Relaxed structures: amorphous In89W11 oxide

A learned potential made each cell by melting and quenching, and DFT then relaxed it at 0 K.

A cell of the glass, with its volume free (In34O63W4), relaxed in r2SCAN+rVV10:
101
Lattice="11.1408 0 0 0 11.1408 0 0 0 11.1408" pbc="T T T"
O 3.035 4.964 0.002
In 5.085 5.805 0.08
In 4.641 9.636 0.149
O 5.937 3.794 0.286
O 6.712 1.069 0.392
In 0.133 2.715 0.408
O 9.626 1.466 0.461
In 8.041 2.759 0.648
O 0.647 7.376 0.714
O 4.25 0.406 0.771
W 5.133 2.054 0.79
O 4.672 7.687 0.77
O 2.465 9.594 0.903
O 3.424 2.671 1.288
O 0.522 4.541 1.337
In 2.276 0.534 1.481
O 9.251 7.027 1.525
O 8.581 10.093 1.775
O 8.322 4.337 1.898
In 2.975 4.656 2.148
O 0.612 1.621 2.194
O 5.166 5.526 2.344
O 5.486 9.797 2.344
O 5.832 2.362 2.447
In 1.597 8.178 2.351
In 10.123 0.324 2.468
In 10.104 5.182 2.636
In 5.702 7.657 2.624
O 11.126 9.549 2.966
O 8.446 1.513 3.107
O 2.531 6.462 3.097
In 7.105 11.019 3.075
In 6.587 4.217 3.164
In 9.279 8.398 3.245
O 7.45 7.358 3.639
O 2.522 0.418 3.658
O 2.786 3.662 3.898
O 10.691 3.753 4.036
In 1.169 2.379 4.132
O 10.272 6.694 4.061
O 2.515 8.897 4.105
In 4.174 10.221 4.141
O 5.085 8.242 4.633
O 8.331 9.789 4.602
O 5.803 0.166 4.679
O 10.743 0.748 4.666
O 8.024 4.409 4.727
In 1.093 10.302 4.745
In 9.211 2.577 4.843
O 5.515 3.487 4.942
In 3.362 7.045 4.925
In 7.037 8.312 5.616
In 9.546 5.669 5.779
In 3.463 3.626 5.896
In 6.14 1.726 5.965
O 1.52 2.81 6.118
O 11.027 9.287 6.066
O 8.192 1.292 6.168
In 6.467 4.984 6.188
O 4.414 5.591 6.156
In 9.517 10.736 6.269
O 3.15 10.509 6.384
O 7.758 6.555 6.518
O 9.731 3.668 6.811
O 2.676 7.556 6.755
O 4.257 1.904 6.889
O 0.015 6.053 7.038
O 8.166 9.453 7.322
O 6.794 3.283 7.378
In 0.783 7.95 7.43
In 0.558 4.029 7.494
O 5.837 8.636 7.519
O 5.753 0.2 7.669
W 3.704 0.298 7.79
O 10.365 0.952 7.795
O 2.7 4.299 7.989
In 8.72 2.212 8.096
In 3.498 6.251 8.119
O 2.279 1.261 8.333
W 6.724 9.939 8.415
O 1.117 9.624 8.626
O 7.983 0.196 9.073
O 5.143 5.521 9.132
In 0.513 0.371 9.236
O 3.947 10.332 9.228
In 6.111 3.655 9.26
O 1.803 7.037 9.297
O 0.649 3.737 9.678
In 2.744 3.075 9.758
O 8.114 3.25 9.768
O 4.647 2.247 9.899
O 9.973 5.782 10.151
O 9.044 8.514 10.16
O 6.468 9.466 10.159
In 1.14 8.854 10.514
In 1.002 5.669 10.67
O 1.624 1.456 10.774
O 7.169 6.364 10.814
W 8.846 6.918 10.918
O 10.904 10.448 10.925
In 8.775 10.613 10.864

A cell of the glass, with its volume free (In32O60W4), relaxed in r2SCAN+rVV10:
96
Lattice="10.8775 0 0 0 10.8775 0 0 0 10.8775" pbc="T T T"
In 4.668 4.921 0.129
In 2.025 7.508 0.139
O 9.237 0.22 0.167
In 4.608 10.405 0.211
O 2.797 5.598 0.529
In 6.735 7.191 0.501
O 9.35 3.509 0.601
O 7.59 8.953 0.683
In 0.058 9.988 0.754
O 6.314 0.45 1.223
In 9.737 5.432 1.413
In 2.514 2.287 1.519
O 4.324 8.677 1.587
O 3.461 0.505 1.747
In 6.284 2.382 1.676
O 0.609 1.101 1.768
O 4.379 3.379 1.832
O 5.608 6.027 1.779
O 1.342 8.567 1.814
In 7.707 10.194 2.377
O 9.797 9.642 2.536
O 0.54 5.824 2.621
O 9.036 6.921 2.761
In 2.854 9.751 2.753
O 8.499 1.149 3.147
O 1.779 3.514 3.068
O 6.949 3.703 3.114
In 5.046 7.636 3.216
In 5.05 4.578 3.503
In 10.825 8.041 3.476
In 10.524 0.48 3.557
O 3.268 5.786 3.693
O 6.728 8.914 3.794
W 1.599 5.11 3.896
O 1.259 9.987 4.134
In 7.915 6.274 4.335
In 8.282 2.743 4.437
O 5.8 1.365 4.484
O 5.894 6.223 4.525
O 3.964 9.053 4.486
O 9.177 4.707 4.809
O 2.912 1.351 4.913
O 0.996 6.836 4.865
O 10.306 1.612 5.247
O 9.812 9.171 5.172
O 4.392 3.597 5.328
O 1.068 4.307 5.483
W 4.574 1.672 5.691
In 5.839 9.386 5.652
In 2.554 10.081 5.781
In 1.192 2.255 6.126
O 8.09 7.348 6.204
O 8.106 2.862 6.46
O 4.54 10.864 6.531
O 7.629 10.151 6.551
O 3.296 5.668 6.702
W 9.001 8.899 6.716
In 9.741 4.36 6.818
In 1.444 6.781 6.92
O 5.441 8.019 7.152
O 2.364 8.667 7.245
O 1.592 0.395 7.266
O 5.352 2.387 7.289
O 2.878 2.759 7.273
W 4.228 4.277 7.264
In 9.125 1.361 7.373
O 5.877 4.924 7.382
O 10.562 8.036 7.462
O 10.721 2.679 7.825
O 0.283 5.424 8.015
In 6.834 6.694 7.959
O 9.635 10.333 8.01
O 8.49 5.328 8.277
In 0.874 9.679 8.524
In 4.007 8.039 8.598
O 8.227 8.189 8.681
In 2.338 1.58 8.99
O 2.349 6.775 8.986
O 8.021 1.957 9.138
O 3.796 4.274 9.062
In 5.925 1.662 9.172
In 9.858 6.839 9.287
O 6.023 10.438 9.389
In 1.647 4.87 9.691
O 5.514 6.702 9.729
In 8 10.039 9.793
In 8.077 3.994 9.854
O 0.912 0.37 9.975
O 3.121 9.222 10.047
O 4.062 1.406 10.07
O 0.149 8.527 10.127
O 1.528 2.938 10.533
O 6.204 3.445 10.616
O 0.183 5.963 10.765
O 8.297 5.965 10.82
In 10.476 1.902 10.865

A cell of the glass, with its volume free (In34O63W4), relaxed in r2SCAN+rVV10:
101
Lattice="11.0021 0 0 0 11.0021 0 0 0 11.0021" pbc="T T T"
O 9.831 0.429 0.054
O 5.801 2.95 0.46
In 10.089 4.419 0.565
In 1.605 7.645 0.869
O 7.216 0.632 1
O 3.031 6.081 1.021
O 10.85 2.594 1.2
O 5.723 8.81 1.183
In 3.424 10.565 1.232
In 10.952 10.319 1.373
O 0.253 5.954 1.504
O 8.319 3.847 1.658
O 5.999 5.63 1.735
O 3.054 3.413 1.826
In 7.582 9.55 1.829
In 8.953 1.825 1.964
O 8.594 7.495 2.017
O 3.029 8.716 1.994
In 4.584 7.259 2.142
O 1.524 0.204 2.396
In 5.106 2.804 2.396
O 4.137 0.925 2.642
O 0.471 8.696 2.592
O 9.275 10.812 2.624
In 2.035 5.151 2.789
In 7.681 5.417 3.013
In 2.167 1.977 3.259
In 10.266 7.179 3.338
O 6.556 1.792 3.691
O 1.031 3.599 3.746
O 3.746 6.015 3.692
O 4.979 8.444 3.915
O 7.294 9.744 3.912
O 9.029 2.447 4.091
O 9.481 5.407 4.083
In 1.444 9.875 4.101
O 4.021 2.997 4.249
O 1.119 6.472 4.259
O 6.636 4.219 4.524
O 7.193 6.979 4.536
In 4.644 1.024 4.758
In 9.108 10.457 4.801
O 10.002 8.513 4.93
O 2.563 0.62 4.991
In 10.429 3.827 5.007
W 6.376 8.489 4.99
In 4.578 4.801 5.054
O 0.027 0.065 5.17
W 7.485 2.602 5.202
O 2.309 8.524 5.399
O 5.256 10.329 5.709
O 8.012 0.881 5.948
W 1.785 6.71 5.978
O 2.45 5.045 6.159
O 5.945 2.198 6.332
O 8.526 3.59 6.41
O 7.743 9.24 6.458
O 5.52 7.861 6.554
In 1.143 0.968 6.668
O 0.349 2.953 6.652
In 9.464 7.884 6.783
In 3.777 9.219 6.834
O 0.267 6.582 6.869
O 4.985 5.227 6.964
In 6.56 10.999 7.24
O 2.923 7.357 7.41
O 3.16 2.374 7.519
O 8.522 6.297 7.622
In 6.494 6.411 7.748
O 2.356 10.526 7.747
In 5.009 3.461 7.981
In 1.58 3.788 8.086
O 10.245 8.866 8.42
O 4.962 10.025 8.39
O 10.968 0.543 8.53
In 8.895 4.335 8.453
O 6.853 4.467 8.766
O 5.43 1.77 9.03
O 7.3 0.094 9.191
In 3.476 0.793 9.154
In 1.151 9.487 9.182
In 3.564 6.601 9.256
In 9.243 10.442 9.328
O 1.885 5.322 9.412
O 10.581 3.698 9.463
O 5.672 7.154 9.568
O 4.507 4.699 9.795
O 2.206 2.499 9.903
O 8.026 2.465 10.06
O 2.619 8.253 10.068
In 5.862 9.236 10.128
In 0.319 1.717 10.292
W 6.607 1.53 10.507
O 8.651 5.604 10.482
O 8.015 9.09 10.641
O 1.885 10.914 10.661
O 4.853 0.173 10.805
In 6.448 5.054 10.776
In 2.873 4.175 10.94
O 10.96 8.661 10.95
In 9.242 7.481 10.984

A cell of the glass, with its volume free (In32O60W4), relaxed in r2SCAN+rVV10:
96
Lattice="10.7166 0 0 0 10.7166 0 0 0 10.7166" pbc="T T T"
In 9.396 9.943 0.103
O 3.435 2.874 0.328
O 9.997 5.166 0.422
O 7.188 6.692 0.434
O 7.577 3.328 0.521
O 1.928 5.09 0.587
O 2.581 0.048 0.893
O 5.313 1.123 1.128
O 10.492 2.5 1.154
In 9.172 6.819 1.34
O 8.224 0.566 1.367
In 3.493 6.319 1.435
O 4.989 8.22 1.494
O 2.285 8.056 1.682
O 5.278 5.205 1.816
O 10.522 9.83 1.857
In 0.722 4.435 2.127
In 0.875 1.024 2.227
O 8.039 8.355 2.201
In 4.211 2.525 2.318
In 8.6 2.549 2.27
In 3.799 9.795 2.371
In 6.428 6.964 2.529
O 2.04 2.797 2.859
O 10.449 6.474 3.05
In 0.791 8.42 3.141
In 8.645 10.065 3.234
O 9.846 3.946 3.348
O 2.549 5.645 3.273
O 1.806 10.349 3.471
O 4.361 0.835 3.611
O 9.756 1.157 3.606
O 7.903 5.684 3.665
O 7.334 2.661 3.948
O 4.605 3.608 3.988
O 5.452 6.732 4.341
O 3.897 8.939 4.281
O 6.906 10.095 4.388
W 9.546 5.443 4.637
O 10.018 9.185 4.629
In 2.64 3.925 4.686
In 6.279 4.558 4.693
In 6.064 1.252 4.889
In 3.334 6.91 4.864
In 2.905 0.199 5.101
O 1.43 7.813 5.09
In 9.261 2.16 5.304
O 0.577 4.789 5.252
In 5.696 8.696 5.367
O 9.624 6.931 5.668
O 8.749 4.197 5.766
O 2.661 2.185 5.905
O 3.159 5.333 6.248
W 0.159 8.59 6.218
O 5.84 3.062 6.274
O 6.823 5.865 6.307
O 4.729 0.104 6.373
O 7.733 1.217 6.468
O 1.626 9.91 6.599
O 4.133 7.877 6.721
O 10.706 2.176 6.797
O 7.024 8.485 6.995
In 0.674 4.1 7.224
O 9.895 9.923 7.191
In 4.235 2.104 7.306
O 0.407 7.534 7.628
In 7.921 10.271 7.671
In 7.284 2.978 7.81
W 7.047 6.672 7.857
In 3.652 9.529 7.906
In 0.764 0.699 7.983
In 3.468 6.398 8.13
O 3.583 3.742 8.418
O 9.721 4.516 8.398
O 2.873 0.78 8.454
O 8.585 7.105 8.603
O 6.884 4.881 8.698
O 1.616 5.392 8.682
O 5.608 7.171 8.858
O 5.67 1.97 8.973
O 8.533 1.785 9.09
O 2.687 8.141 9.172
In 10.47 6.328 9.27
O 1.137 2.927 9.416
O 4.934 9.911 9.535
O 7.633 9.862 9.724
O 0.36 10.567 9.798
W 2.555 3.997 9.879
In 9.647 3.294 10.105
O 4.035 5.513 10.094
In 3.962 0.906 10.249
In 6.965 1.302 10.548
In 6.119 8.509 10.464
In 1.585 9.043 10.65
In 6.148 4.878 10.668
O 10.373 7.937 10.658

A cell of the glass, with its volume free (In32O60W4), relaxed in r2SCAN+rVV10:
96
Lattice="10.8383 0 0 0 10.8383 0 0 0 10.8383" pbc="T T T"
O 2.779 2.723 0.03
In 4.822 6.376 0.039
In 6.556 3.421 0.119
O 0.668 8.427 0.226
O 3.301 7.602 0.569
In 1.328 1.349 0.709
In 8.852 1.256 0.664
O 2.665 5.032 0.904
O 6.971 1.692 1.226
O 5.029 4.491 1.217
In 1.411 6.681 1.25
O 7.909 4.594 1.302
O 6.525 9.893 1.259
O 6.361 7.11 1.42
O 1.989 10.424 1.466
O 10.1 2.74 1.681
W 3.333 3.559 1.848
In 7.992 8.43 1.858
O 4.375 2.103 2.049
O 9.259 10.413 2.073
In 0.357 9.47 2.269
O 1.773 2.552 2.431
In 5.666 0.559 2.466
O 10.002 7.709 2.475
In 6.541 5.448 2.596
O 4.213 9.791 2.898
O 0.438 4.844 3.062
O 2.11 7.42 3.104
W 10.632 3.151 3.396
O 3.238 4.53 3.391
O 10.643 1.206 3.859
O 7.685 8.804 3.923
O 6.007 4.026 3.955
W 3.41 8.67 4.024
In 8.785 0.087 4.103
O 6.819 0.783 4.15
O 1.593 9.743 4.108
O 4.662 7.335 4.158
O 9.128 3.479 4.287
O 7.667 6.149 4.328
In 1.728 5.822 4.512
In 9.344 7.478 4.478
In 1.907 0.953 4.687
O 3.897 1.625 4.899
O 1.166 3.034 4.882
In 4.274 3.662 5.038
In 6.418 7.61 5.309
In 7.405 4.354 5.45
O 10.668 6.211 5.394
O 9.79 9.483 5.377
O 3.851 9.589 5.507
O 2.289 7.592 5.694
In 5.822 1.034 5.973
O 2.913 4.914 6.083
In 0.874 9.098 6.225
O 6.345 9.417 6.426
O 5.826 3.191 6.5
O 1.405 0.213 6.63
O 7.998 1.02 6.612
O 5.87 6.045 6.778
O 8.361 7.552 6.825
In 1.418 3.416 6.862
In 8.335 9.763 7.013
O 8.495 4.479 7.199
In 10.006 6.031 7.357
In 4.554 9.363 7.542
O 4.741 0.526 7.616
In 2.407 6.71 7.631
O 0.441 7.736 7.847
In 8.605 2.499 7.945
O 10.69 2.451 7.868
O 0.946 5.095 8.013
In 4.953 4.356 8.093
O 2.956 3.077 8.198
In 7.166 6.629 8.353
O 9.849 9.949 8.356
In 0.464 0.585 8.475
O 3.001 8.547 8.501
O 3.575 5.681 9.079
O 5.999 8.328 9.106
In 3.913 1.465 9.248
O 9.075 6.392 9.304
O 7.326 0.184 9.363
O 5.489 2.752 9.366
O 2.185 0.347 9.623
In 10.075 8.291 9.599
O 6.226 5.335 9.651
In 2.004 4.381 9.757
O 8.517 2.997 9.955
W 6.507 9.75 10.243
O 4.746 10.381 10.274
O 10.521 0.816 10.465
In 2.703 9.339 10.534
O 8.194 8.765 10.576
In 9.334 4.799 10.756
O 0.406 5.371 10.769
